Relaxed structures: amorphous Ge29As5Te66

A learned potential made each cell by melting and quenching, and DFT then relaxed it at 0 K.

A cell of the glass, with its volume free (As4Ge29Te65), relaxed in r2SCAN+rVV10:
98
Lattice="14.8292 0 0 0 14.8292 0 0 0 14.8292" pbc="T T T"
Te 5.864 3.482 0.063
Te 12.804 9.324 0.465
Te 2.701 0.514 0.6
Ge 12.305 11.83 0.928
Ge 5.239 1.062 0.977
Ge 3.213 6.094 1.282
Te 5.481 7.43 1.343
Te 13.382 5.209 1.465
Te 1.422 2.817 1.604
As 4.635 9.936 1.741
Te 9.319 6.004 1.874
Te 9.299 0.789 1.972
Te 8.767 8.988 1.979
Te 1.175 7.542 2.104
Te 7.814 11.861 2.124
Te 1.635 11.923 2.442
Ge 11.416 9.117 2.739
Te 13.357 0.599 3.022
Te 3.511 4.082 3.002
Ge 2.587 9.552 3.078
Te 5.553 0.196 3.48
Ge 13.769 3.25 3.502
Te 11.868 11.635 3.514
Ge 11.372 6.633 3.716
Ge 8.058 14.056 3.703
Te 5.828 10.766 3.861
Ge 10.97 1.08 3.955
Ge 8.007 5.463 4.195
Te 7.169 2.828 4.311
Te 5.609 6.602 4.337
Te 11.142 3.696 4.491
Ge 0.403 5.653 4.551
Te 1.575 13.374 4.812
Te 13.6 7.72 5.413
Te 9.51 7.051 5.654
Te 3.004 9.369 5.665
Te 2.963 2.542 5.846
Te 9.79 14.646 5.945
Ge 3.318 11.952 6.151
Te 2.32 6.272 6.349
Ge 5.513 3.138 6.368
Te 14.323 3.465 6.536
Te 5.616 13.26 6.632
Te 13.506 10.823 6.785
Ge 12.074 5.043 6.925
Te 9.361 10.636 6.946
Te 5.963 5.6 7.034
Ge 0.354 7.477 7.514
Te 2.123 0.681 7.788
Ge 6.972 11.311 7.805
Te 11.62 1.035 7.866
Te 5.877 8.914 7.854
Te 10.067 3.397 8.114
Ge 0.442 9.823 8.449
Te 12.852 12.938 8.497
Te 2.247 11.832 8.643
Te 6.059 1.817 8.667
Ge 10.439 12.024 8.875
As 0.201 3.702 9.112
Te 9.379 6.862 9.256
Te 8.834 14.007 9.329
Te 13.94 6.082 9.395
Te 2.719 4.449 9.472
Ge 3.524 1.954 9.574
Ge 7.361 8.385 9.979
As 6.884 12.377 10.002
Te 3.12 8.159 10.133
Te 6.107 4.337 10.403
Ge 4.15 10.691 10.372
Ge 13.131 1.631 10.782
Te 14.192 9.709 10.836
Te 0.358 14.581 11.032
Te 10.14 3.128 11.123
Ge 8.014 10.506 11.127
Te 10.606 10.579 11.05
Ge 9.781 5.702 11.532
Te 5.822 7.063 11.774
Ge 1.319 8.414 11.999
Te 3.388 1.238 12.103
As 13.451 12.949 12.15
Te 11.409 14.668 12.068
Ge 5.678 2.547 12.407
Te 2.815 11.922 12.428
Te 7.611 0.774 12.498
Te 11.964 6.576 12.678
Te 0.562 6.115 12.936
Te 14.104 2.586 13.227
Te 8.022 6.29 13.371
Te 7.009 10.339 13.474
Te 3.028 5.168 13.646
Te 2.332 9.743 14.011
Te 10.143 3.052 14.143
Ge 12.352 4.393 14.073
Ge 9.576 9.573 14.195
Te 6.262 14.016 14.264
Ge 12.191 0.9 14.528
Te 9.981 12.273 14.655
Te 14.209 13.388 14.668

A cell of the glass, with its volume free (As6Ge29Te67), relaxed in r2SCAN+rVV10:
102
Lattice="15.0931 0 0 0 15.0931 0 0 0 15.0931" pbc="T T T"
Ge 8.59 0.217 0.023
Ge 10.073 3.748 0.104
Te 6.23 5.381 0.158
Te 11.436 10.827 0.183
Ge 11.212 5.958 0.372
As 13.655 6.271 0.366
Ge 6.038 14.761 0.554
Te 12.34 0.147 0.736
Te 13.559 9.085 0.796
Te 1.679 14.627 1.2
Te 14.196 3.406 1.258
Ge 0.251 12.449 1.257
Ge 7.912 12.019 1.394
Te 4.56 1.663 1.638
Ge 6.449 3.498 1.947
Te 8.197 9.45 1.902
Te 5.37 12.51 1.89
Te 2.546 5.274 1.96
Te 1.746 10.407 2.051
Te 8.924 2.654 2.245
Ge 11.464 11.857 2.613
Te 10.139 6.599 2.669
Te 9.374 13.454 3.037
Te 13.647 13.231 3.132
Ge 0.325 4.687 3.151
Te 12.377 2.576 3.341
Ge 6.883 7.02 3.392
Ge 11.818 5.093 4.023
Te 13.913 6.679 3.968
Te 4.436 8.254 4.087
Ge 3.679 5.686 4.223
Te 6.059 4.451 4.393
Ge 8.916 9.848 4.416
Te 11.492 10.252 4.642
Te 2.799 12.906 4.676
Te 1.226 1.201 4.753
Te 6.281 0.484 5.193
As 0.283 3.58 5.311
Te 7.125 11.432 5.526
Te 10.473 1.951 5.73
Te 8.232 7.619 5.755
Te 0.275 9.807 5.767
Te 10.432 4.779 6.218
Te 2.155 5.157 6.271
Ge 4.19 14.421 6.361
Te 10.29 13.865 6.512
Ge 1.204 12.115 6.574
Ge 7.438 2.511 6.794
Te 4.147 8.4 6.95
Ge 6.604 9.339 7.059
Ge 7.646 14.069 7.223
Te 2.516 1.227 7.342
Te 14.186 13.542 7.252
Te 12.553 1.827 7.939
Te 11.435 8.995 7.93
Te 5.352 3.767 7.99
Ge 14.065 9.422 8.017
Te 12.943 5.821 8.088
Te 7.186 5.76 8.318
Te 5.129 13.002 8.383
Ge 10.64 0.225 8.684
Te 2.434 12.286 8.959
Te 8.14 1.106 9.051
As 11.083 11.398 9.057
Te 0.002 7.283 9.154
As 7.648 9.179 9.31
Ge 1.137 14.849 9.281
Te 14.215 11.685 9.422
Te 0.391 3.681 9.636
Te 8.445 11.672 9.592
As 11.004 6.363 9.834
Te 3.292 8.751 10
Te 3.616 0.897 10.331
Te 13.65 1.427 10.613
Ge 5.655 9.658 10.733
Te 10.378 3.97 10.784
Te 11.533 14.371 10.889
Ge 2.238 2.941 11.249
Te 4.234 4.711 11.303
Te 7.947 5.172 11.271
Te 10.876 10.584 11.54
Te 5.553 12.048 11.45
Te 13.43 9.484 11.796
Ge 12.228 7.119 11.895
Ge 3.515 7.083 12.081
Te 13.88 5.408 12.944
Te 5.869 8.057 12.942
Te 1.706 11.848 13.104
Te 7.292 1.782 13.192
Te 4.531 14.698 13.467
Te 10.224 7.47 13.59
Te 13.802 14.335 13.628
Ge 1.666 14.828 13.625
Te 1.452 2.573 13.711
Te 11.25 1.887 13.826
Ge 8.113 4.219 13.762
Te 1.705 7.627 13.871
Ge 4.52 2.334 13.954
Te 8.501 12.653 14.077
As 14.247 11.708 14.231
Ge 2.6 9.98 14.7
Te 5.246 10.182 14.852

A cell of the glass, with its volume free (As4Ge29Te65), relaxed in r2SCAN+rVV10:
98
Lattice="14.9389 0 0 0 14.9389 0 0 0 14.9389" pbc="T T T"
Te 14.499 6.402 0.019
Te 12.22 4.578 0.099
Ge 14.255 2.698 0.266
Te 5.292 11.264 0.347
Te 3.879 0.334 0.441
Te 12.962 10.701 0.394
Te 9.22 7.91 0.69
Te 8.103 14.042 0.682
Te 9.156 11.353 0.758
Te 10.766 1.975 0.866
Ge 1.468 14.43 0.906
Ge 0.418 10.113 1.167
Ge 2.082 3.938 1.435
Te 2.074 12.024 1.97
Te 6.971 8.049 2.246
Te 4.11 2.318 2.323
Te 11.364 7.398 2.413
Ge 6.271 5.414 2.563
Te 3.153 6.134 2.609
Te -0.001 0.716 2.683
Te 8.987 4.476 2.654
Te 12.791 13.014 2.66
Ge 10.511 11.735 2.965
Te 0 8.533 3.179
Ge 0.946 3.051 3.553
Te 7.954 2.099 3.68
Te 13.443 4.101 3.874
Te 10.706 9.423 4.192
Te 4.266 9.856 4.192
Te 6.726 12.059 4.449
Te 5.398 14.446 4.546
Te 11.984 0.051 4.585
Te 9.317 13.219 4.759
Ge 2.02 8.651 4.863
Ge 14.011 10.904 5.218
Ge 8.687 5.828 5.289
Te 2.356 6.122 5.297
Te 5.975 5.8 5.433
Te 2.495 2.567 5.615
Te 0.701 13.2 5.723
Ge 8.292 3.339 5.927
Ge 5.667 8.397 5.958
Ge 14.08 0.396 6.298
Ge 12.756 4.536 6.34
Te 12.224 7.099 6.468
Te 8.004 9.336 6.606
Te 0.771 9.486 7.017
Te 10.731 2.697 7.101
Ge 5.777 14.891 7.125
Te 12.035 10.902 7.29
Te 6.371 2.496 7.55
Ge 2.239 11.863 7.575
As 1.004 2.113 7.783
Te 9.058 6.423 8.151
Te 4.506 8.802 8.232
Te 14.407 4.23 8.275
Te 7.148 13.014 8.409
Ge 13.051 8.666 8.648
Te 12.608 14.712 8.574
Te 3.58 14.704 8.671
Ge 6.835 9.894 9.028
Ge 9.919 4.167 9.23
Ge 13.198 12.279 9.179
Te 2.321 5.777 9.284
Ge 6.573 5.796 9.449
Te 2.955 3.036 9.487
Te 0.769 12.021 9.934
Ge 5.279 13.401 10.24
As 11.219 9.141 10.49
Te 14.249 1.11 10.575
Te 7.784 3.538 10.73
Te 14.851 6.999 10.788
Te 7.97 7.624 10.83
Te 4.158 11.15 11.138
Te 11.674 4.161 11.154
Te 4.087 6.954 11.186
Te 11.704 11.645 11.218
Ge 1.437 14.455 11.213
Te 9.91 0.358 11.911
Te 8.278 11.588 12.012
Te 5.693 0.116 12.194
Te 12.631 8.071 12.467
As 9.497 4.529 12.614
Te 0.701 2.893 12.786
Ge 0.737 5.559 12.827
Ge 14.093 10.469 12.816
Ge 6.034 10.674 12.936
Ge 7.961 13.974 13.004
Te 6.354 8.103 13.156
Te 3.869 3.57 13.307
As 3.088 6.045 13.445
Ge 9.377 2.27 13.628
Te 0.225 13.685 13.597
Te 1.654 9.307 13.933
Te 6.274 4.746 14.245
Ge 2.931 11.818 14.193
Te 12.747 0.616 14.351
Te 7.055 2.097 14.85

A cell of the glass, with its volume free (As6Ge29Te67), relaxed in r2SCAN+rVV10:
102
Lattice="15.2801 0 0 0 15.2801 0 0 0 15.2801" pbc="T T T"
Te 15.157 10.502 0.045
Te 12.635 2.289 0.104
Te 6.254 12.391 0.349
Ge 12.059 14.988 0.315
Ge 1.554 8.557 0.45
Te 1.993 4.781 0.632
Te 13.517 6.487 0.639
Ge 13.063 9.049 0.74
Ge 5.653 8.648 0.766
Te 8.358 2.632 1.161
Te 6.508 6.284 1.418
Te 7.473 10.25 1.617
Te 3.355 1.605 1.746
Ge 0.611 6.686 1.692
Te 3.496 9.368 1.993
Te 2.308 13.14 2.193
Te 10.737 12.173 2.387
Te 13.074 14.275 2.647
Te 14.573 1.396 2.775
As 1.893 3.48 2.884
Ge 1.612 0.207 3.085
Te 9.743 7.132 3.051
As 9.793 14.608 3.128
Te 13.147 9.435 3.42
As 13.234 4.826 3.724
Te 0.844 11.385 3.732
Te 7.187 14.223 3.692
Te 11.072 3.334 3.979
Te 5.912 3.017 4.122
Ge 12.079 7.117 4.114
Te 0.91 6.769 4.249
Te 3.663 4.769 4.346
Ge 11.75 11.587 4.825
Ge 9.878 5.432 5.236
Te 9.18 10.673 5.285
Te 7.118 5.564 5.377
Te 4.997 10.962 5.482
Te 2.066 0.885 5.619
Te 10.553 14.694 5.649
Ge 8.423 13.191 5.711
Te 4.034 13.584 5.842
Te 14.711 4.418 5.89
Ge 1.646 12.528 5.959
Te 0.006 14.532 6.421
Te 11.791 7.322 6.729
Te 6.173 1.86 6.778
Te 3.803 7.348 6.768
Te 14.274 8.682 7.135
Te 13.375 2.297 7.228
Te 8.122 7.701 7.209
Ge 3.873 9.825 7.542
Ge 7.325 4.06 7.606
Te 9.889 3.44 7.874
Ge 8.91 10.513 8.01
Te 7.032 12.68 7.964
Te 1.621 11.016 8.09
Ge 5.857 7.358 8.42
Te 2.968 2.676 8.661
Ge 10.608 12.292 8.96
Te 10.442 14.938 9.079
Te 13.195 12.368 9.227
Ge 13.455 9.764 9.343
Ge 13.923 3.315 9.55
Ge 7.952 14.559 9.585
As 12.925 5.591 9.723
Te 6.631 1.46 9.821
Te 6.275 5.162 9.753
Te 1.529 6.299 9.786
Te 5.215 9.496 9.79
Ge 1.074 3.74 10.022
Te 0.84 14.716 10.098
Te 10.461 4.78 10.241
Te 11.269 8.809 10.414
Ge 4.025 2.055 11.132
Te 3.387 14.629 11.094
Te 12.928 1.675 11.344
Te 9.489 11.254 11.296
Te 15.124 9.755 11.359
Ge 0.218 7.219 11.828
Ge 0.039 0.926 12.04
Te 7.857 13.549 12.049
Te 13.458 5.677 12.329
Te 9.066 2.064 12.41
Te 1.575 2.985 12.513
Ge 12.034 10.583 12.485
Ge 10.202 14.832 12.575
Te 7.748 8.139 12.908
Te 5.879 4.263 13.285
Te 2.793 11.319 13.346
As 5.441 11.265 13.318
Te 2.254 7.349 13.477
As 5.328 8.824 13.596
Ge 2.941 13.943 13.726
Te 13.273 13.478 13.785
Te 5.272 0.268 14.197
Ge 7.048 2.113 14.194
Te 10.198 5.578 14.176
Ge 7.612 5.949 14.341
Te 0.39 14.865 14.307
Ge 10.224 3.003 14.649
Te 10.885 9.421 14.667
Te 9.635 14.166 15.099

A cell of the glass, with its volume free (As4Ge29Te65), relaxed in r2SCAN+rVV10:
98
Lattice="14.8513 0 0 0 14.8513 0 0 0 14.8513" pbc="T T T"
Te 4.169 7.348 0.095
Ge 13.31 1.715 0.335
Ge 13.085 14.116 0.546
Te 1.076 10.252 0.666
Ge 13.179 10.518 0.661
Te 11.077 2.82 1.135
Te 10.178 6.869 1.173
Te 4.079 11.863 1.293
Te 8.025 8.663 1.507
Te 10.691 13.585 1.526
Te 0.7 2.42 1.557
Te 13.228 5.31 1.565
As 4.399 3.842 1.708
Ge 6.046 7.014 1.885
Te 6.705 12.621 1.92
Ge 1.85 14.72 1.854
Te 0.493 7.072 2.132
Ge 6.866 0.425 2.207
Te 6.898 4.552 2.195
Te 14.431 13.317 2.545
Ge 10.588 0.958 2.92
Te 4.575 1.535 2.941
Te 12.804 8.89 3.062
Te 10.568 10.636 3.508
As 8.419 0.92 4.098
Te 4.716 7.534 4.099
Te 10.126 4.716 4.181
Te 1.738 5.608 4.23
Te 5.7 10.072 4.239
Te 14.836 3.552 4.573
Te 1.769 10.494 4.65
Te 8.475 13.231 4.875
Te 12.237 1.114 4.962
Ge 14.096 10.067 5.078
Te 9.656 8.604 5.209
Ge 7.939 5.587 5.587
Te 5.36 14.417 5.605
Te 1.066 14.751 5.661
Te 13.193 12.408 5.923
Ge 11.368 3.384 5.978
Te 7.5 9.857 6.379
Ge 3.296 0.818 6.638
Te 7.372 2.92 6.736
Te 3.218 3.44 6.721
Te 13.459 4.591 6.903
Te 13.63 8.258 6.855
Ge 1.963 10.83 7.237
Ge 9.524 13.326 7.331
Te 9.696 6.179 7.685
Te 5.569 6.61 7.713
Te 11.301 11.404 7.697
Ge 1.171 13.195 7.769
Ge 9.744 3.285 7.945
Ge 5.324 13.088 7.894
Ge 5.361 4.039 8.086
Te 4.399 10.638 8.146
Te 10.588 0.567 8.479
Ge 0.544 9.181 8.51
Te 14.344 1.85 8.954
Te 3.306 14.482 9.025
Te 2.025 7.124 9.235
Te 7.689 12.658 9.155
Ge 7.654 6.617 9.261
Te 14.42 14.015 9.697
Te 10.855 8.873 10.135
Ge 8.373 0.641 10.224
Te 14.317 10.77 10.209
Te 1.572 3.115 10.362
Te 12.856 5.738 10.422
Te 7.73 8.876 10.479
Te 9.694 3.315 10.65
Te 5.263 3.523 10.664
Ge 0.497 5.585 10.716
Ge 7.536 4.799 10.953
Te 10.434 11.707 11.074
Te 4.978 8.299 11.186
Te 5.522 0.157 11.736
Te 2.25 10.978 11.714
Te 10.036 14.556 12.173
Te 6.347 12.461 12.505
Ge 10.847 8.477 12.717
Te 13.288 2.632 12.777
Te 13.294 12.629 13.206
Ge 1.182 2.918 13.27
Te 1.138 5.757 13.302
Te 7.627 5.738 13.366
Ge 13.236 5.523 13.542
As 10.215 6.183 13.47
Te 13.316 8.576 13.569
As 5.754 8.926 13.591
Te 9.502 10.584 13.589
Ge 4.342 11.019 13.576
Ge 0.99 12.111 13.671
Te 4.303 3.167 14.013
Te 1.838 14.586 13.96
Ge 8.485 13.585 14.242
Ge 4.828 0.503 14.337
Te 7.639 1.287 14.743

A cell of the glass, with its volume free (As6Ge29Te67), relaxed in r2SCAN+rVV10:
102
Lattice="15.0313 0 0 0 15.0313 0 0 0 15.0313" pbc="T T T"
Ge 13.512 5.235 0.217
Te 11.025 6.126 0.2
Te 13.084 2.648 0.632
Te 5.242 2.249 0.73
Ge 4.614 7.59 0.801
Te 11.081 14.566 0.876
As 7.63 1.267 0.956
Ge 15.022 12.522 0.964
Te 12.354 11.867 1.177
Te 2.919 14.011 1.204
Te 13.857 9.23 1.271
Ge 0.842 0.963 1.522
Ge 2.099 4.347 1.993
Te 0.177 6.16 2.024
As 5.043 9.759 1.972
Ge 10.672 5.359 2.642
Te 6.685 13.909 2.556
Te 4.18 5.831 2.701
Ge 4.408 0.749 2.828
Ge 11.928 3.235 2.933
Te 8.103 5.12 2.885
Te 2.66 10.199 2.996
Ge 8.132 2.497 3.05
Te 8.172 10.982 3.43
Ge 2.487 12.799 3.466
Te 2.132 2.461 3.792
Te 10.384 1.405 3.925
Te 11.812 7.28 3.945
Te 14.94 13.04 3.906
Te 8.465 8.401 4.411
As 6.128 2.089 4.535
Te 13.799 3.478 4.722
Te 11.582 12.042 4.755
Ge 6.383 13.648 5.08
Te 5.824 8.043 5.356
Te 14.576 8.87 5.466
Te 3.721 13.755 5.619
Te 4.747 10.61 5.701
Te 5.185 4.125 5.91
As 7.664 11.669 5.9
Te 0.184 14.921 6.032
Te 7.344 0.685 6.347
Te 8.78 5.549 6.414
Ge 11.349 6.362 6.384
Ge 12.641 10.36 6.455
Ge 12.282 3.98 6.766
Te 9.96 12.854 6.836
Te 1.459 5.786 7.153
Ge 12.768 14.215 7.244
Te 3.1 8.026 7.252
Te 3.113 2.02 7.44
Ge 14.015 6.926 7.396
Te 1.253 10.29 7.445
Te 10.68 2.058 7.473
Te 10.761 8.815 7.507
Ge 5.221 11.217 8.307
Te 13.688 11.834 8.367
Te 14.17 3.93 8.574
Te 5.982 4.651 8.693
Te 1.433 0.183 8.859
Te 6.239 13.55 9.065
Te 9.392 5.76 9.182
Te 6.647 9.226 9.336
Ge 3.888 3.364 9.521
Ge 9.895 3.189 9.69
Te 2.936 11.361 9.67
Te 14.279 8.105 9.804
Ge 4.282 7.456 9.99
Te 12.846 14.609 9.96
Ge 11.89 9.541 10.093
Te 8.093 1.332 10.196
Ge 13.358 2.097 10.353
Te 2.308 5.333 10.512
Te 9.383 11.625 10.563
Ge 12.52 6.026 10.831
Ge 1.947 0.873 11.329
Ge 7.089 10.744 11.461
As 5.575 12.755 11.503
Te 4.359 1.894 11.632
Te 6.065 5.885 11.564
Te 10.495 7.75 11.696
Te 3.102 9.275 11.653
Te 11.426 3.202 11.813
Te 0.102 2.551 12.206
Te 13.15 10.857 12.405
Ge 8.701 0.719 12.633
As 3.856 4.984 12.733
Te 1.819 13.628 12.69
Ge 10.713 11.844 12.785
Te 14.206 6.508 13.007
Te 11.148 14.543 13.124
Te 6.986 13.94 13.462
Ge 12.282 8.542 13.821
Ge 7.155 9.874 13.849
Te 2.798 7.195 13.965
Te 8.687 2.883 14.079
Te 14.698 14.486 14.167
Te 0.736 10.26 14.594
Te 7.06 7.444 14.837
Te 9.554 10.594 14.781
Te 5.077 11.198 14.798
Te 1.995 2.851 14.902
